Relaxed structures from a DFT study of Zr on Si's site at the antiphase boundary on (110) in SiC (F-43m)

They can include metastable forms and reference structures, such as a clean host or a free molecule. Learned potentials proposed many of the starting structures, and made any amorphous part.

A guest at one site (C176Si175Zr), relaxed in r2SCAN:
352
Lattice="6.1609 -8.7129 0 6.1609 8.7129 0 0 0 34.0665" pbc="T T T"
Si 4.62 -6.31 0.673
Si 7.701 -6.305 0.688
C 6.158 -5.219 0.679
Si 1.54 -1.95 0.675
Si 4.617 -1.951 0.67
Si 7.701 -1.956 0.67
Si 10.785 -1.951 0.67
C 3.078 -0.859 0.685
C 6.161 -0.866 0.676
C 9.242 -0.866 0.676
Si 4.621 2.403 0.673
Si 7.701 2.402 0.67
C 3.083 3.494 0.679
C 6.162 3.492 0.678
C 9.24 3.492 0.678
C 6.163 7.854 0.685
Si 6.171 -8.472 2.233
Si 3.078 -4.127 2.221
Si 6.157 -4.129 2.223
Si 9.246 -4.129 2.223
C 4.616 -3.036 2.202
C 7.701 -3.045 2.203
Si 3.071 0.241 2.233
Si 6.16 0.227 2.217
Si 9.242 0.227 2.217
C 1.54 1.337 2.232
C 4.621 1.316 2.206
C 7.701 1.313 2.201
C 10.781 1.316 2.206
Si 6.163 4.586 2.221
C 4.625 5.677 2.202
C 7.701 5.677 2.21
Si 4.62 -6.31 3.739
Si 7.701 -1.955 3.73
Si 1.54 -1.936 3.741
Si 4.599 -1.929 3.724
Si 10.803 -1.929 3.724
Si 4.621 2.403 3.739
Si 7.701 2.398 3.734
Si 7.701 -6.304 3.812
C 6.152 -5.216 3.776
C 6.16 -0.869 3.766
C 9.242 -0.869 3.766
C 3.07 -0.84 3.786
C 3.09 3.496 3.776
C 6.163 3.486 3.771
C 9.239 3.486 3.771
C 6.171 7.873 3.786
C 7.701 -3.054 5.248
C 4.594 -3.019 5.217
C 7.701 1.299 5.246
C 4.647 5.694 5.217
C 7.701 5.663 5.244
Si 3.074 -4.131 5.318
Si 6.12 -4.094 5.295
Si 9.282 -4.094 5.294
Si 6.158 0.223 5.314
Si 9.245 0.223 5.314
C 4.627 1.309 5.252
C 10.775 1.309 5.252
Si 6.168 4.581 5.318
Si 6.191 -8.447 5.365
Si 3.05 0.266 5.365
C 1.54 1.358 5.351
Si 4.566 -6.328 6.766
Si 1.54 -1.991 6.77
Si 4.621 -1.982 6.757
Si 7.701 -1.959 6.751
Si 10.781 -1.982 6.757
Si 4.675 2.384 6.766
Si 7.701 2.368 6.773
C 5.898 -5.068 6.875
C 3.089 -0.91 6.914
C 6.158 -0.884 6.898
C 9.245 -0.884 6.898
C 6.203 3.466 6.908
C 9.199 3.466 6.908
C 3.343 3.645 6.875
C 6.152 7.803 6.914
Zr 7.701 -6.034 7.307
C 6.149 -4.543 8.382
C 3.135 -0.303 8.422
C 6.16 -0.212 8.391
C 9.242 -0.212 8.391
C 6.161 4.144 8.389
C 9.241 4.144 8.389
C 3.092 4.17 8.382
C 6.107 8.41 8.422
Si 4.613 -3.464 8.51
Si 7.701 -3.409 8.511
Si 4.614 0.873 8.519
Si 7.701 0.881 8.518
Si 10.788 0.873 8.519
Si 4.628 5.249 8.51
Si 7.701 5.241 8.522
Si 1.54 0.625 8.62
Si 6.14 -5.683 9.978
Si 3.1 -1.357 9.995
Si 6.154 -1.315 9.974
Si 9.248 -1.315 9.974
C 1.54 1.952 10.001
C 4.626 1.953 10.046
C 7.701 1.959 10.047
C 10.776 1.953 10.046
Si 3.101 3.03 9.978
Si 6.165 3.043 9.971
Si 9.237 3.043 9.971
Si 6.141 7.356 9.995
C 4.633 -2.424 10.063
C 7.701 -2.393 10.057
C 4.608 6.289 10.063
C 7.701 6.301 10.061
C 6.168 -4.59 11.524
C 3.083 -0.226 11.523
C 6.161 -0.222 11.526
C 9.241 -0.222 11.526
Si 1.54 0.858 11.541
C 3.073 4.122 11.524
C 6.159 4.128 11.53
C 9.243 4.128 11.53
C 6.158 8.487 11.523
Si 4.626 -3.505 11.569
Si 7.701 -3.496 11.562
Si 4.622 0.862 11.564
Si 7.701 0.867 11.56
Si 10.78 0.862 11.564
Si 4.616 5.208 11.569
Si 7.701 5.213 11.569
Si 6.164 -5.68 13.08
C 4.623 -2.406 13.095
C 7.701 -2.405 13.092
Si 3.081 -1.317 13.081
Si 6.161 -1.316 13.079
Si 9.241 -1.316 13.079
C 1.54 1.944 13.085
C 4.62 1.951 13.095
C 7.701 1.952 13.096
C 10.782 1.951 13.095
Si 3.077 3.033 13.08
Si 6.161 3.039 13.082
Si 9.241 3.039 13.082
C 4.619 6.307 13.095
C 7.701 6.308 13.097
Si 6.16 7.396 13.081
C 6.162 -4.582 14.619
Si 4.621 -3.491 14.631
Si 7.701 -3.491 14.629
C 3.081 -0.225 14.623
C 6.161 -0.224 14.622
C 9.241 -0.224 14.622
Si 1.54 0.861 14.627
Si 4.621 0.865 14.631
Si 7.701 0.866 14.631
Si 10.781 0.865 14.631
C 3.079 4.131 14.619
C 6.161 4.133 14.623
C 9.241 4.133 14.623
Si 4.62 5.222 14.631
Si 7.701 5.223 14.633
C 6.16 8.488 14.623
Si 6.161 -5.669 16.167
C 4.621 -2.401 16.167
C 7.701 -2.401 16.165
Si 3.081 -1.312 16.169
Si 6.161 -1.311 16.168
Si 9.241 -1.312 16.168
C 1.54 1.955 16.162
C 4.621 1.956 16.166
C 7.701 1.956 16.167
C 10.781 1.956 16.166
Si 3.08 3.044 16.167
Si 6.161 3.045 16.169
Si 9.241 3.045 16.169
C 4.62 6.312 16.167
C 7.701 6.313 16.168
Si 6.16 7.401 16.169
C 6.161 -4.576 17.709
Si 4.621 -3.486 17.706
Si 7.701 -3.486 17.705
C 3.081 -0.219 17.71
C 6.161 -0.219 17.71
C 9.241 -0.219 17.71
Si 1.54 0.87 17.704
Si 4.621 0.871 17.706
Si 7.701 0.871 17.706
Si 10.781 0.871 17.706
C 3.08 4.137 17.709
C 6.161 4.138 17.711
C 9.241 4.138 17.711
Si 4.62 5.227 17.706
Si 7.701 5.227 17.707
C 6.161 8.494 17.71
C 4.621 -2.395 19.238
C 7.701 -2.395 19.237
C 1.54 1.961 19.237
C 4.621 1.961 19.238
C 7.701 1.961 19.238
C 10.781 1.961 19.238
C 4.62 6.318 19.238
C 7.701 6.318 19.239
Si 6.161 -5.664 19.256
Si 3.08 -1.307 19.257
Si 6.161 -1.307 19.256
Si 9.241 -1.307 19.256
Si 3.08 3.049 19.256
Si 6.161 3.049 19.257
Si 9.241 3.049 19.257
Si 6.161 7.406 19.257
C 6.161 -4.568 20.807
Si 4.621 -3.481 20.773
Si 7.701 -3.481 20.773
C 3.08 -0.211 20.807
C 6.161 -0.212 20.807
C 9.241 -0.212 20.807
Si 1.54 0.875 20.773
Si 4.621 0.875 20.773
Si 7.701 0.875 20.773
Si 10.781 0.875 20.773
C 3.08 4.145 20.806
C 6.161 4.145 20.807
C 9.241 4.145 20.807
Si 4.621 5.232 20.773
Si 7.701 5.232 20.774
C 6.161 8.501 20.807
C 4.621 -2.387 22.285
C 7.701 -2.387 22.284
C 1.54 1.97 22.285
C 4.621 1.97 22.285
C 7.701 1.97 22.285
C 10.781 1.97 22.285
C 4.621 6.326 22.285
C 7.701 6.326 22.285
Si 6.161 -5.661 22.361
Si 3.08 -1.305 22.361
Si 6.161 -1.305 22.361
Si 9.241 -1.305 22.361
Si 3.08 3.051 22.361
Si 6.161 3.051 22.361
Si 9.241 3.051 22.361
Si 6.161 7.408 22.361
Si 4.621 -3.465 23.812
Si 7.701 -3.465 23.812
Si 1.54 0.892 23.812
Si 4.621 0.892 23.812
Si 7.701 0.892 23.812
Si 10.781 0.892 23.812
Si 4.621 5.248 23.812
Si 7.701 5.248 23.812
C 6.161 -4.559 23.94
C 3.08 -0.202 23.94
C 6.161 -0.202 23.94
C 9.241 -0.202 23.94
C 3.08 4.154 23.94
C 6.161 4.154 23.94
C 9.241 4.154 23.94
C 6.161 8.511 23.94
C 6.161 -5.243 25.428
C 3.08 -0.886 25.428
C 6.161 -0.886 25.428
C 9.241 -0.886 25.428
C 3.08 3.47 25.428
C 6.161 3.47 25.428
C 9.241 3.47 25.428
C 6.161 7.827 25.428
Si 4.621 -6.336 25.559
Si 7.701 -6.336 25.559
Si 1.54 -1.979 25.559
Si 4.621 -1.979 25.558
Si 7.701 -1.98 25.558
Si 10.782 -1.979 25.558
Si 4.621 2.377 25.559
Si 7.701 2.377 25.558
Si 6.161 -8.496 27.01
Si 3.08 -4.139 27.009
Si 6.161 -4.14 27.009
Si 9.241 -4.14 27.009
Si 3.08 0.217 27.01
Si 6.161 0.217 27.009
Si 9.241 0.217 27.009
Si 6.161 4.573 27.009
C 4.621 -3.057 27.083
C 7.701 -3.058 27.083
C 1.54 1.299 27.084
C 4.621 1.299 27.083
C 7.701 1.299 27.083
C 10.781 1.299 27.083
C 4.621 5.655 27.083
C 7.701 5.656 27.084
Si 4.621 -6.32 28.597
Si 7.701 -6.32 28.599
C 6.161 -5.233 28.561
Si 1.54 -1.963 28.598
Si 4.62 -1.963 28.597
Si 7.701 -1.964 28.597
Si 10.782 -1.963 28.597
C 3.08 -0.876 28.562
C 6.161 -0.877 28.56
C 9.241 -0.877 28.56
Si 4.621 2.393 28.597
Si 7.701 2.393 28.597
C 3.081 3.48 28.561
C 6.161 3.48 28.561
C 9.241 3.48 28.561
C 6.161 7.837 28.562
Si 6.161 -8.493 30.116
Si 3.08 -4.137 30.114
Si 6.161 -4.137 30.114
Si 9.242 -4.137 30.114
C 4.62 -3.049 30.13
C 7.701 -3.05 30.129
Si 3.08 0.22 30.116
Si 6.161 0.219 30.113
Si 9.241 0.219 30.113
C 1.54 1.308 30.133
C 4.621 1.307 30.13
C 7.701 1.307 30.129
C 10.781 1.307 30.13
Si 6.161 4.576 30.114
C 4.621 5.664 30.13
C 7.701 5.664 30.131
Si 4.62 -6.315 31.665
Si 7.701 -6.314 31.67
C 6.16 -5.225 31.658
Si 1.54 -1.957 31.666
Si 4.62 -1.958 31.664
Si 7.701 -1.959 31.664
Si 10.783 -1.958 31.664
C 3.08 -0.868 31.66
C 6.161 -0.87 31.656
C 9.241 -0.87 31.656
Si 4.621 2.398 31.665
Si 7.701 2.398 31.664
C 3.081 3.488 31.658
C 6.161 3.487 31.657
C 9.241 3.487 31.657
C 6.161 7.845 31.66
Si 6.162 -8.487 33.206
Si 3.08 -4.132 33.201
Si 6.16 -4.132 33.202
Si 9.243 -4.132 33.202
C 4.619 -3.043 33.2
C 7.701 -3.045 33.2
Si 3.079 0.226 33.206
Si 6.161 0.223 33.2
Si 9.242 0.223 33.2
C 1.54 1.316 33.21
C 4.621 1.312 33.202
C 7.701 1.311 33.2
C 10.781 1.312 33.202
Si 6.162 4.581 33.201
C 4.622 5.67 33.2
C 7.701 5.67 33.203

A guest at one site (C176Si175Zr), relaxed in r2SCAN:
352
Lattice="6.1609 -8.7129 0 6.1609 8.7129 0 0 0 34.0665" pbc="T T T"
Si 1.537 -1.964 0.647
Si 10.782 -1.964 0.647
C 6.159 7.841 0.627
Si 4.619 -6.325 0.653
Si 7.699 -6.325 0.653
C 6.159 -5.234 0.665
Si 4.619 -1.965 0.66
Si 7.7 -1.965 0.66
C 3.078 -0.876 0.666
C 6.159 -0.876 0.669
C 9.24 -0.876 0.666
Si 4.618 2.388 0.659
Si 7.7 2.388 0.659
C 3.076 3.474 0.659
C 6.159 3.476 0.664
C 9.242 3.474 0.659
Si 6.159 -8.5 2.171
Si 3.078 -4.141 2.195
Si 6.159 -4.14 2.208
Si 9.241 -4.141 2.195
C 4.619 -3.054 2.193
C 7.699 -3.054 2.193
Si 3.078 0.216 2.211
Si 6.159 0.214 2.215
Si 9.24 0.216 2.211
C 1.54 1.306 2.19
C 4.62 1.303 2.199
C 7.699 1.303 2.199
C 10.778 1.306 2.19
Si 6.159 4.571 2.203
C 4.61 5.647 2.17
C 7.709 5.647 2.17
C 6.159 7.749 3.607
Si 4.601 -6.297 3.713
Si 7.718 -6.297 3.713
Si 1.545 -1.985 3.699
Si 4.619 -1.97 3.73
Si 7.699 -1.97 3.73
Si 10.773 -1.986 3.699
Si 4.624 2.398 3.729
Si 7.695 2.398 3.729
C 6.159 -5.23 3.763
C 3.08 -0.88 3.767
C 6.159 -0.883 3.769
C 9.238 -0.88 3.767
C 3.095 3.503 3.751
C 6.159 3.488 3.765
C 9.224 3.503 3.751
C 4.645 1.305 5.247
C 7.673 1.305 5.247
C 1.687 1.406 5.239
C 10.631 1.406 5.238
Si 3.074 -4.137 5.327
Si 6.159 -4.142 5.321
Si 9.244 -4.137 5.326
C 4.618 -3.059 5.251
C 7.701 -3.059 5.251
Si 3.115 0.231 5.318
Si 6.159 0.214 5.322
Si 9.203 0.231 5.318
Si 6.159 4.576 5.324
C 4.627 5.666 5.251
C 7.691 5.666 5.251
Zr 6.159 -8.572 5.43
Si 4.596 -6.319 6.786
Si 7.722 -6.319 6.786
Si 1.587 -2.036 6.827
Si 4.618 -1.984 6.78
Si 7.701 -1.984 6.78
Si 10.732 -2.036 6.827
Si 4.625 2.376 6.781
Si 7.694 2.376 6.781
C 6.159 -5.245 6.905
C 3.08 -0.874 6.906
C 6.159 -0.892 6.911
C 9.239 -0.874 6.906
C 3.089 3.482 6.937
C 6.159 3.474 6.91
C 9.23 3.482 6.937
C 6.159 7.599 7.203
C 6.159 -4.561 8.398
C 3.08 -0.203 8.4
C 6.159 -0.205 8.399
C 9.239 -0.203 8.4
C 3.069 4.134 8.432
C 9.25 4.134 8.432
C 6.16 4.163 8.396
Si 4.616 -3.469 8.535
Si 7.703 -3.469 8.535
Si 1.534 0.881 8.543
Si 4.62 0.891 8.529
Si 7.699 0.891 8.529
Si 10.785 0.881 8.543
C 6.159 8.482 8.5
Si 4.595 5.222 8.558
Si 7.724 5.222 8.558
Si 6.16 -5.665 9.984
Si 3.079 -1.306 9.984
Si 6.16 -1.304 9.982
Si 9.24 -1.306 9.984
Si 3.073 3.039 9.996
Si 9.246 3.039 9.996
Si 6.16 3.053 9.983
C 4.62 -2.387 10.057
C 7.699 -2.387 10.057
C 1.534 1.961 10.066
C 4.621 1.968 10.057
C 7.699 1.968 10.057
C 10.785 1.961 10.066
C 4.62 6.325 10.067
C 7.699 6.325 10.067
Si 6.16 7.404 10.051
C 6.16 -4.566 11.535
C 3.08 -0.21 11.537
C 6.16 -0.21 11.535
C 9.24 -0.21 11.537
C 3.078 4.145 11.541
C 6.16 4.146 11.537
C 9.242 4.145 11.541
Si 4.62 -3.479 11.572
Si 7.7 -3.479 11.572
Si 1.537 0.873 11.583
Si 4.621 0.877 11.571
Si 7.699 0.877 11.571
Si 10.782 0.873 11.583
Si 4.618 5.231 11.578
Si 7.702 5.231 11.578
C 6.16 8.5 11.581
Si 6.16 -5.658 13.089
C 4.62 -2.39 13.104
C 7.7 -2.39 13.104
Si 3.08 -1.303 13.09
Si 6.16 -1.303 13.088
Si 9.24 -1.303 13.09
C 1.539 1.968 13.109
C 4.619 1.966 13.104
C 7.701 1.966 13.104
C 10.78 1.968 13.109
Si 3.079 3.054 13.093
Si 6.16 3.053 13.089
Si 9.241 3.054 13.093
C 4.619 6.32 13.111
C 7.701 6.32 13.111
Si 6.16 7.407 13.113
C 6.16 -4.566 14.631
Si 4.62 -3.478 14.639
Si 7.7 -3.478 14.639
C 3.079 -0.211 14.632
C 6.16 -0.21 14.63
C 9.241 -0.211 14.632
Si 1.539 0.879 14.643
Si 4.62 0.879 14.638
Si 7.7 0.879 14.638
Si 10.781 0.879 14.643
C 3.079 4.145 14.634
C 6.16 4.145 14.632
C 9.241 4.145 14.634
Si 4.619 5.233 14.642
Si 7.701 5.233 14.643
C 6.16 8.502 14.647
Si 6.16 -5.656 16.175
C 4.62 -2.388 16.174
C 7.7 -2.388 16.174
Si 3.08 -1.3 16.175
Si 6.16 -1.3 16.174
Si 9.241 -1.3 16.175
C 1.539 1.968 16.177
C 4.62 1.968 16.174
C 7.701 1.968 16.174
C 10.781 1.968 16.177
Si 3.079 3.056 16.176
Si 6.16 3.056 16.175
Si 9.241 3.056 16.176
C 4.62 6.324 16.177
C 7.7 6.324 16.177
Si 6.16 7.412 16.183
C 6.16 -4.565 17.717
Si 4.62 -3.476 17.71
Si 7.701 -3.476 17.71
C 3.08 -0.209 17.717
C 6.16 -0.209 17.716
C 9.241 -0.209 17.717
Si 1.539 0.88 17.712
Si 4.62 0.88 17.71
Si 7.701 0.88 17.71
Si 10.781 0.88 17.712
C 3.08 4.147 17.718
C 6.16 4.147 17.717
C 9.241 4.147 17.718
Si 4.62 5.236 17.712
Si 7.701 5.236 17.712
C 6.16 8.504 17.722
C 4.62 -2.387 19.242
C 7.701 -2.387 19.242
C 1.54 1.97 19.243
C 4.62 1.969 19.242
C 7.701 1.969 19.242
C 10.781 1.97 19.243
C 4.62 6.326 19.243
C 7.701 6.326 19.243
Si 6.16 -5.656 19.26
Si 3.08 -1.3 19.26
Si 6.16 -1.3 19.259
Si 9.241 -1.3 19.26
Si 3.08 3.057 19.26
Si 6.16 3.056 19.26
Si 9.241 3.057 19.26
Si 6.16 7.413 19.262
C 6.16 -4.562 20.81
Si 4.62 -3.475 20.774
Si 7.701 -3.475 20.774
C 3.08 -0.206 20.81
C 6.16 -0.206 20.809
C 9.241 -0.206 20.81
Si 1.54 0.881 20.775
Si 4.62 0.881 20.774
Si 7.701 0.881 20.774
Si 10.781 0.881 20.775
C 3.08 4.151 20.81
C 6.16 4.151 20.81
C 9.241 4.151 20.81
Si 4.62 5.237 20.775
Si 7.701 5.237 20.775
C 6.16 8.507 20.811
C 4.62 -2.383 22.285
C 7.701 -2.383 22.285
C 1.54 1.974 22.285
C 4.62 1.974 22.285
C 7.701 1.974 22.285
C 10.781 1.974 22.285
C 4.62 6.33 22.286
C 7.7 6.33 22.286
Si 6.16 -5.658 22.36
Si 3.08 -1.302 22.36
Si 6.16 -1.301 22.36
Si 9.241 -1.302 22.36
Si 3.08 3.055 22.36
Si 6.16 3.055 22.36
Si 9.241 3.055 22.36
Si 6.16 7.411 22.361
Si 4.62 -3.464 23.809
Si 7.701 -3.464 23.809
Si 1.539 0.893 23.808
Si 4.62 0.892 23.809
Si 7.7 0.892 23.809
Si 10.781 0.893 23.808
Si 4.62 5.249 23.809
Si 7.7 5.249 23.809
C 6.16 -4.557 23.938
C 3.08 -0.201 23.938
C 6.16 -0.201 23.938
C 9.241 -0.201 23.938
C 3.08 4.156 23.938
C 6.16 4.155 23.938
C 9.241 4.156 23.938
C 6.16 8.512 23.937
C 6.16 -5.244 25.423
C 3.08 -0.888 25.423
C 6.16 -0.888 25.423
C 9.241 -0.888 25.423
C 3.08 3.468 25.423
C 6.16 3.468 25.423
C 9.241 3.468 25.423
C 6.16 7.825 25.421
Si 4.62 -6.337 25.553
Si 7.7 -6.337 25.553
Si 1.539 -1.981 25.552
Si 4.62 -1.981 25.553
Si 7.7 -1.981 25.553
Si 10.781 -1.981 25.552
Si 4.62 2.375 25.553
Si 7.7 2.375 25.553
Si 6.16 -8.5 26.999
Si 3.079 -4.144 27.001
Si 6.16 -4.143 27.002
Si 9.24 -4.144 27.001
Si 3.079 0.213 27.001
Si 6.16 0.213 27.002
Si 9.241 0.213 27.001
Si 6.16 4.569 27.001
C 4.62 -3.062 27.076
C 7.7 -3.062 27.076
C 1.539 1.294 27.075
C 4.62 1.294 27.076
C 7.7 1.294 27.076
C 10.781 1.294 27.075
C 4.62 5.65 27.075
C 7.7 5.65 27.075
C 6.16 7.83 28.546
Si 4.619 -6.326 28.586
Si 7.7 -6.326 28.586
C 6.16 -5.239 28.551
Si 1.539 -1.97 28.585
Si 4.619 -1.969 28.588
Si 7.7 -1.969 28.588
Si 10.781 -1.97 28.585
C 3.079 -0.883 28.552
C 6.16 -0.883 28.553
C 9.24 -0.883 28.552
Si 4.619 2.387 28.588
Si 7.7 2.387 28.588
C 3.079 3.473 28.551
C 6.16 3.473 28.551
C 9.24 3.473 28.551
Si 6.16 -8.502 30.095
Si 3.079 -4.145 30.101
Si 6.16 -4.145 30.103
Si 9.24 -4.145 30.101
C 4.619 -3.058 30.12
C 7.7 -3.058 30.12
Si 3.079 0.211 30.102
Si 6.16 0.211 30.104
Si 9.24 0.211 30.102
C 1.539 1.299 30.117
C 4.619 1.298 30.12
C 7.7 1.298 30.12
C 10.78 1.299 30.117
Si 6.16 4.567 30.102
C 4.619 5.654 30.116
C 7.7 5.654 30.116
Si 4.619 -6.324 31.649
Si 7.7 -6.324 31.649
C 6.159 -5.235 31.645
Si 1.538 -1.969 31.647
Si 10.781 -1.969 31.647
C 3.079 -0.88 31.645
C 6.159 -0.88 31.647
C 9.24 -0.88 31.645
C 3.079 3.477 31.643
C 6.159 3.476 31.644
C 9.24 3.477 31.643
C 6.159 7.832 31.63
Si 4.619 -1.969 31.653
Si 7.7 -1.969 31.653
Si 4.619 2.387 31.653
Si 7.7 2.387 31.653
Si 6.159 -8.5 33.167
Si 3.079 -4.145 33.186
Si 6.159 -4.144 33.189
Si 9.24 -4.145 33.186
C 4.619 -3.055 33.19
C 7.7 -3.055 33.19
Si 3.078 0.212 33.188
Si 6.159 0.212 33.19
Si 9.241 0.212 33.188
C 1.538 1.301 33.182
C 4.619 1.299 33.189
C 7.7 1.299 33.189
C 10.781 1.301 33.182
Si 6.159 4.567 33.186
C 4.619 5.655 33.182
C 7.7 5.655 33.182
